Relaxed structures from a DFT study of CF4 adsorbed on bare CoSi2(111), ending in a Si-Co-Si trilayer

They can include metastable forms and reference structures, such as a clean host or a free molecule. Learned potentials proposed many of the starting structures, and made any amorphous part.

A slab (CCo27F4Si54), relaxed in r2SCAN+rVV10 with the first 27 atoms held:
86
Lattice="11.2586 0 0 -5.6293 9.7502 0 0 0 25" pbc="T T F"
Si 0 0 5
Si 3.753 0 5
Si 7.506 0 5
Si -1.876 3.25 5
Si 1.876 3.25 5
Si 5.629 3.25 5
Si -3.753 6.5 5
Si 0 6.5 5
Si 3.753 6.5 5
Co 0 2.167 5.766
Co 3.753 2.167 5.766
Co 7.506 2.167 5.766
Co -1.876 5.417 5.766
Co 1.876 5.417 5.766
Co 5.629 5.417 5.766
Co -3.753 8.667 5.766
Co 0 8.667 5.766
Co 3.753 8.667 5.766
Si 1.876 1.083 6.532
Si 5.629 1.083 6.532
Si 9.382 1.083 6.532
Si 0 4.333 6.532
Si 3.753 4.333 6.532
Si 7.506 4.333 6.532
Si -1.876 7.583 6.532
Si 1.876 7.583 6.532
Si 5.629 7.583 6.532
Si 0.005 2.161 8.041
Si 3.758 2.163 8.041
Si 7.511 2.163 8.041
Si -1.872 5.413 8.042
Si 1.882 5.413 8.042
Si 5.635 5.414 8.041
Si -3.749 8.665 8.041
Si 0.005 8.665 8.042
Si 3.76 8.665 8.041
Co 1.881 1.08 8.845
Co 5.634 1.081 8.844
Co 9.388 1.08 8.845
Co 0.005 4.328 8.843
Co 3.759 4.33 8.845
Co 7.51 4.33 8.844
Co -1.873 7.581 8.842
Co 1.883 7.581 8.843
Co 5.634 7.581 8.845
Si -1.872 3.246 9.636
Si 1.882 3.246 9.636
Si 5.634 3.247 9.637
Si -3.749 6.497 9.636
Si 0.005 6.497 9.624
Si 3.758 6.497 9.636
Si -5.625 9.747 9.638
Si -1.872 9.748 9.635
Si 1.882 9.748 9.636
Si 1.886 1.077 11.14
Si 5.64 1.078 11.139
Si 9.393 1.077 11.14
Si 0.011 4.324 11.138
Si 3.764 4.327 11.139
Si 7.516 4.326 11.139
Si -1.868 7.578 11.138
Si 1.889 7.578 11.138
Si 5.64 7.578 11.14
Co -1.867 3.244 11.931
Co 1.886 3.244 11.932
Co 5.639 3.244 11.933
Co -3.744 6.495 11.931
Co 0.009 6.494 11.915
Co 3.763 6.495 11.932
Co -5.62 9.745 11.935
Co -1.868 9.745 11.931
Co 1.886 9.745 11.931
Si 0.006 2.163 12.592
Si 3.759 2.163 12.59
Si 7.512 2.163 12.59
Si -1.869 5.413 12.579
Si 1.882 5.413 12.58
Si 5.636 5.413 12.59
Si -3.746 8.663 12.592
Si 0.006 8.662 12.578
Si 3.758 8.663 12.592
F -1.088 7.166 15.749
F -0.004 5.293 15.78
F 1.076 7.168 15.76
C -0.008 6.549 16.203
F -0.014 6.566 17.526

A slab (CCo27F4Si54), relaxed in r2SCAN+rVV10 with the first 27 atoms held:
86
Lattice="11.2586 0 0 -5.6293 9.7502 0 0 0 25" pbc="T T F"
Si 0 0 5
Si 3.753 0 5
Si 7.506 0 5
Si -1.876 3.25 5
Si 1.876 3.25 5
Si 5.629 3.25 5
Si -3.753 6.5 5
Si 0 6.5 5
Si 3.753 6.5 5
Co 0 2.167 5.766
Co 3.753 2.167 5.766
Co 7.506 2.167 5.766
Co -1.876 5.417 5.766
Co 1.876 5.417 5.766
Co 5.629 5.417 5.766
Co -3.753 8.667 5.766
Co 0 8.667 5.766
Co 3.753 8.667 5.766
Si 1.876 1.083 6.532
Si 5.629 1.083 6.532
Si 9.382 1.083 6.532
Si 0 4.333 6.532
Si 3.753 4.333 6.532
Si 7.506 4.333 6.532
Si -1.876 7.583 6.532
Si 1.876 7.583 6.532
Si 5.629 7.583 6.532
Si 0.006 2.162 8.041
Si 3.758 2.163 8.041
Si 7.512 2.164 8.041
Si -1.871 5.413 8.042
Si 1.883 5.413 8.042
Si 5.635 5.413 8.041
Si -3.749 8.664 8.041
Si 0.006 8.665 8.043
Si 3.76 8.665 8.041
Co 1.882 1.08 8.844
Co 5.635 1.081 8.844
Co 9.388 1.08 8.845
Co 0.005 4.328 8.843
Co 3.759 4.33 8.844
Co 7.511 4.33 8.845
Co -1.873 7.581 8.842
Co 1.884 7.581 8.842
Co 5.635 7.58 8.845
Si -1.872 3.247 9.637
Si 1.882 3.246 9.636
Si 5.635 3.247 9.637
Si -3.748 6.497 9.637
Si 0.005 6.497 9.625
Si 3.759 6.497 9.635
Si -5.624 9.747 9.638
Si -1.871 9.748 9.634
Si 1.882 9.748 9.636
Si 1.886 1.077 11.139
Si 5.64 1.079 11.139
Si 9.393 1.077 11.14
Si 0.01 4.325 11.138
Si 3.765 4.327 11.139
Si 7.517 4.327 11.14
Si -1.868 7.578 11.138
Si 1.89 7.579 11.138
Si 5.641 7.578 11.14
Co -1.867 3.245 11.933
Co 1.886 3.244 11.931
Co 5.639 3.245 11.933
Co -3.743 6.495 11.933
Co 0.01 6.495 11.916
Co 3.763 6.495 11.931
Co -5.62 9.745 11.934
Co -1.868 9.745 11.93
Co 1.886 9.745 11.931
Si 0.007 2.163 12.592
Si 3.76 2.163 12.589
Si 7.512 2.163 12.591
Si -1.868 5.414 12.585
Si 1.882 5.413 12.578
Si 5.636 5.413 12.59
Si -3.746 8.663 12.592
Si 0.006 8.663 12.578
Si 3.759 8.663 12.592
F 1.348 7.131 15.701
F 0.03 5.418 15.813
F -0.793 7.419 15.814
C 0.22 6.665 16.216
F 0.294 6.696 17.537

A slab (CCo27F4Si54), relaxed in r2SCAN+rVV10 with the first 27 atoms held:
86
Lattice="11.2586 0 0 -5.6293 9.7502 0 0 0 25" pbc="T T F"
Si 0 0 5
Si 3.753 0 5
Si 7.506 0 5
Si -1.876 3.25 5
Si 1.876 3.25 5
Si 5.629 3.25 5
Si -3.753 6.5 5
Si 0 6.5 5
Si 3.753 6.5 5
Co 0 2.167 5.766
Co 3.753 2.167 5.766
Co 7.506 2.167 5.766
Co -1.876 5.417 5.766
Co 1.876 5.417 5.766
Co 5.629 5.417 5.766
Co -3.753 8.667 5.766
Co 0 8.667 5.766
Co 3.753 8.667 5.766
Si 1.876 1.083 6.532
Si 5.629 1.083 6.532
Si 9.382 1.083 6.532
Si 0 4.333 6.532
Si 3.753 4.333 6.532
Si 7.506 4.333 6.532
Si -1.876 7.583 6.532
Si 1.876 7.583 6.532
Si 5.629 7.583 6.532
Si 0.006 2.163 8.041
Si 3.758 2.161 8.041
Si 7.511 2.163 8.041
Si -1.871 5.414 8.041
Si 1.881 5.413 8.042
Si 5.635 5.413 8.042
Si -3.746 8.665 8.041
Si 0.004 8.664 8.041
Si 3.758 8.665 8.042
Co 1.882 1.08 8.845
Co 5.634 1.08 8.845
Co 9.387 1.081 8.844
Co 0.005 4.33 8.845
Co 3.758 4.328 8.843
Co 7.511 4.33 8.844
Co -1.871 7.581 8.845
Co 1.88 7.581 8.843
Co 5.636 7.581 8.843
Si -1.871 3.247 9.637
Si 1.881 3.246 9.636
Si 5.635 3.246 9.636
Si -3.747 6.497 9.636
Si 0.004 6.497 9.636
Si 3.758 6.497 9.625
Si -5.624 9.748 9.636
Si -1.872 9.747 9.639
Si 1.881 9.748 9.636
Si 1.888 1.077 11.14
Si 5.639 1.076 11.14
Si 9.393 1.078 11.139
Si 0.01 4.327 11.139
Si 3.763 4.324 11.138
Si 7.517 4.326 11.139
Si -1.865 7.578 11.14
Si 1.885 7.578 11.138
Si 5.642 7.578 11.138
Co -1.867 3.244 11.934
Co 1.886 3.244 11.932
Co 5.639 3.244 11.931
Co -3.743 6.495 11.931
Co 0.009 6.495 11.932
Co 3.762 6.494 11.915
Co -5.62 9.745 11.931
Co -1.867 9.745 11.935
Co 1.885 9.745 11.931
Si 0.006 2.163 12.59
Si 3.759 2.163 12.592
Si 7.512 2.163 12.59
Si -1.87 5.413 12.59
Si 1.884 5.413 12.581
Si 5.635 5.413 12.579
Si -3.747 8.663 12.592
Si 0.007 8.663 12.592
Si 3.759 8.662 12.579
F 4.895 7.145 15.736
F 3.817 5.269 15.783
F 2.732 7.141 15.782
C 3.824 6.524 16.207
F 3.852 6.541 17.53

A slab (CCo27F4Si54), relaxed in r2SCAN+rVV10 with the first 27 atoms held:
86
Lattice="11.2586 0 0 -5.6293 9.7502 0 0 0 25" pbc="T T F"
Si 0 0 5
Si 3.753 0 5
Si 7.506 0 5
Si -1.876 3.25 5
Si 1.876 3.25 5
Si 5.629 3.25 5
Si -3.753 6.5 5
Si 0 6.5 5
Si 3.753 6.5 5
Co 0 2.167 5.766
Co 3.753 2.167 5.766
Co 7.506 2.167 5.766
Co -1.876 5.417 5.766
Co 1.876 5.417 5.766
Co 5.629 5.417 5.766
Co -3.753 8.667 5.766
Co 0 8.667 5.766
Co 3.753 8.667 5.766
Si 1.876 1.083 6.532
Si 5.629 1.083 6.532
Si 9.382 1.083 6.532
Si 0 4.333 6.532
Si 3.753 4.333 6.532
Si 7.506 4.333 6.532
Si -1.876 7.583 6.532
Si 1.876 7.583 6.532
Si 5.629 7.583 6.532
Si 0.006 2.163 8.041
Si 3.758 2.163 8.041
Si 7.512 2.164 8.041
Si -1.871 5.413 8.041
Si 1.882 5.412 8.042
Si 5.636 5.413 8.041
Si -3.747 8.664 8.041
Si 0.005 8.664 8.042
Si 3.76 8.664 8.042
Co 1.882 1.08 8.844
Co 5.635 1.081 8.843
Co 9.389 1.081 8.844
Co 0.005 4.329 8.844
Co 3.759 4.329 8.844
Co 7.511 4.33 8.845
Co -1.872 7.58 8.843
Co 1.883 7.58 8.843
Co 5.636 7.58 8.844
Si -1.871 3.247 9.637
Si 1.882 3.246 9.636
Si 5.635 3.247 9.636
Si -3.748 6.496 9.637
Si 0.005 6.497 9.632
Si 3.759 6.496 9.633
Si -5.624 9.747 9.636
Si -1.871 9.747 9.633
Si 1.882 9.747 9.632
Si 1.887 1.077 11.139
Si 5.641 1.078 11.138
Si 9.395 1.078 11.139
Si 0.011 4.326 11.139
Si 3.765 4.326 11.139
Si 7.517 4.327 11.14
Si -1.866 7.576 11.138
Si 1.889 7.577 11.139
Si 5.642 7.577 11.139
Co -1.866 3.244 11.933
Co 1.887 3.244 11.931
Co 5.639 3.244 11.932
Co -3.742 6.494 11.933
Co 0.011 6.495 11.927
Co 3.764 6.494 11.927
Co -5.619 9.744 11.932
Co -1.867 9.745 11.928
Co 1.887 9.745 11.926
Si 0.007 2.163 12.59
Si 3.76 2.162 12.589
Si 7.513 2.161 12.589
Si -1.868 5.413 12.589
Si 1.884 5.412 12.583
Si 5.636 5.413 12.589
Si -3.745 8.663 12.589
Si 0.006 8.664 12.576
Si 3.76 8.663 12.585
F 2.076 7.353 15.609
F 0.08 6.617 16
F 0.475 8.742 16.039
C 0.97 7.545 16.314
F 1.253 7.47 17.604

A slab (CCo27F4Si54), relaxed in rev-vdW-DF2 with the first 27 atoms held:
86
Lattice="11.3464 0 0 -5.6732 9.8263 0 0 0 25.195" pbc="T T F"
Si 0 0 5.039
Si 3.782 0 5.039
Si 7.564 0 5.039
Si -1.891 3.275 5.039
Si 1.891 3.275 5.039
Si 5.673 3.275 5.039
Si -3.782 6.551 5.039
Si 0 6.551 5.039
Si 3.782 6.551 5.039
Co 0 2.184 5.811
Co 3.782 2.184 5.811
Co 7.565 2.184 5.811
Co -1.891 5.459 5.811
Co 1.891 5.459 5.811
Co 5.673 5.459 5.811
Co -3.782 8.735 5.811
Co 0 8.735 5.811
Co 3.782 8.735 5.811
Si 1.891 1.091 6.583
Si 5.673 1.091 6.583
Si 9.455 1.091 6.583
Si 0 4.367 6.583
Si 3.782 4.367 6.583
Si 7.564 4.367 6.583
Si -1.891 7.642 6.583
Si 1.891 7.642 6.583
Si 5.673 7.642 6.583
Si 0.004 2.178 8.102
Si 3.786 2.18 8.102
Si 7.569 2.18 8.102
Si -1.887 5.455 8.103
Si 1.896 5.455 8.103
Si 5.678 5.456 8.102
Si -3.779 8.732 8.102
Si 0.005 8.732 8.103
Si 3.788 8.732 8.102
Co 1.895 1.088 8.917
Co 5.678 1.089 8.917
Co 9.46 1.088 8.917
Co 0.005 4.361 8.915
Co 3.787 4.363 8.917
Co 7.569 4.363 8.917
Co -1.888 7.64 8.915
Co 1.897 7.64 8.915
Co 5.678 7.639 8.917
Si -1.887 3.271 9.727
Si 1.896 3.271 9.726
Si 5.678 3.272 9.728
Si -3.778 6.547 9.727
Si 0.005 6.547 9.717
Si 3.788 6.547 9.726
Si -5.668 9.822 9.729
Si -1.886 9.823 9.727
Si 1.896 9.823 9.727
Si 1.9 1.084 11.233
Si 5.683 1.085 11.233
Si 9.466 1.084 11.233
Si 0.01 4.358 11.231
Si 3.793 4.36 11.232
Si 7.574 4.36 11.232
Si -1.883 7.636 11.231
Si 1.903 7.637 11.231
Si 5.683 7.636 11.233
Co -1.883 3.268 12.039
Co 1.9 3.268 12.039
Co 5.681 3.269 12.041
Co -3.774 6.545 12.039
Co 0.008 6.545 12.025
Co 3.791 6.545 12.039
Co -5.665 9.82 12.042
Co -1.883 9.82 12.039
Co 1.9 9.82 12.04
Si 0.005 2.18 12.731
Si 3.788 2.179 12.73
Si 7.569 2.179 12.73
Si -1.885 5.455 12.721
Si 1.896 5.455 12.72
Si 5.679 5.454 12.73
Si -3.776 8.729 12.732
Si 0.005 8.729 12.721
Si 3.787 8.729 12.732
F 0.009 5.3 15.992
F -1.083 7.19 15.976
F 1.099 7.191 15.981
C 0.007 6.563 16.428
F 0.005 6.572 17.762

A slab (CCo27F4Si54), relaxed in vdW-DF2 with the first 27 atoms held:
86
Lattice="11.6053 0 0 -5.8027 10.0505 0 0 0 25.77" pbc="T T F"
Si 0 0 5.154
Si 3.869 0 5.154
Si 7.737 0 5.154
Si -1.934 3.35 5.154
Si 1.934 3.35 5.154
Si 5.802 3.35 5.154
Si -3.869 6.7 5.154
Si 0 6.7 5.154
Si 3.869 6.7 5.154
Co 0 2.234 5.944
Co 3.869 2.234 5.944
Co 7.737 2.234 5.944
Co -1.934 5.584 5.944
Co 1.934 5.584 5.944
Co 5.802 5.584 5.944
Co -3.869 8.934 5.944
Co 0 8.934 5.944
Co 3.869 8.934 5.944
Si 1.934 1.116 6.733
Si 5.802 1.116 6.733
Si 9.671 1.116 6.733
Si 0 4.466 6.733
Si 3.869 4.466 6.733
Si 7.737 4.466 6.733
Si -1.934 7.817 6.733
Si 1.934 7.817 6.733
Si 5.802 7.817 6.733
Si 0.005 2.228 8.28
Si 3.873 2.23 8.281
Si 7.742 2.23 8.281
Si -1.929 5.58 8.282
Si 1.94 5.58 8.282
Si 5.808 5.581 8.281
Si -3.865 8.931 8.28
Si 0.005 8.931 8.282
Si 3.875 8.931 8.28
Co 1.939 1.113 9.126
Co 5.808 1.114 9.126
Co 9.677 1.113 9.126
Co 0.005 4.461 9.124
Co 3.874 4.463 9.126
Co 7.742 4.463 9.126
Co -1.931 7.815 9.123
Co 1.941 7.815 9.124
Co 5.808 7.814 9.126
Si -1.93 3.346 9.968
Si 1.939 3.346 9.968
Si 5.807 3.347 9.969
Si -3.864 6.697 9.968
Si 0.005 6.697 9.958
Si 3.874 6.697 9.968
Si -5.798 10.047 9.971
Si -1.93 10.048 9.968
Si 1.939 10.048 9.968
Si 1.945 1.109 11.501
Si 5.814 1.11 11.501
Si 9.683 1.109 11.501
Si 0.011 4.458 11.5
Si 3.88 4.46 11.501
Si 7.748 4.46 11.501
Si -1.925 7.811 11.499
Si 1.947 7.811 11.5
Si 5.814 7.811 11.501
Co -1.924 3.343 12.324
Co 1.944 3.343 12.325
Co 5.812 3.344 12.326
Co -3.86 6.695 12.324
Co 0.01 6.694 12.31
Co 3.879 6.695 12.325
Co -5.793 10.044 12.328
Co -1.925 10.045 12.324
Co 1.945 10.045 12.325
Si -1.929 5.58 13.046
Si 1.939 5.58 13.046
Si 0.005 8.931 13.046
Si 0.005 2.231 13.057
Si 3.874 2.23 13.055
Si 7.741 2.231 13.055
Si 5.808 5.58 13.055
Si -3.862 8.93 13.057
Si 3.872 8.93 13.057
F -0.005 5.43 16.335
F -1.111 7.339 16.329
F 1.096 7.343 16.336
C -0.009 6.705 16.783
F -0.013 6.706 18.133
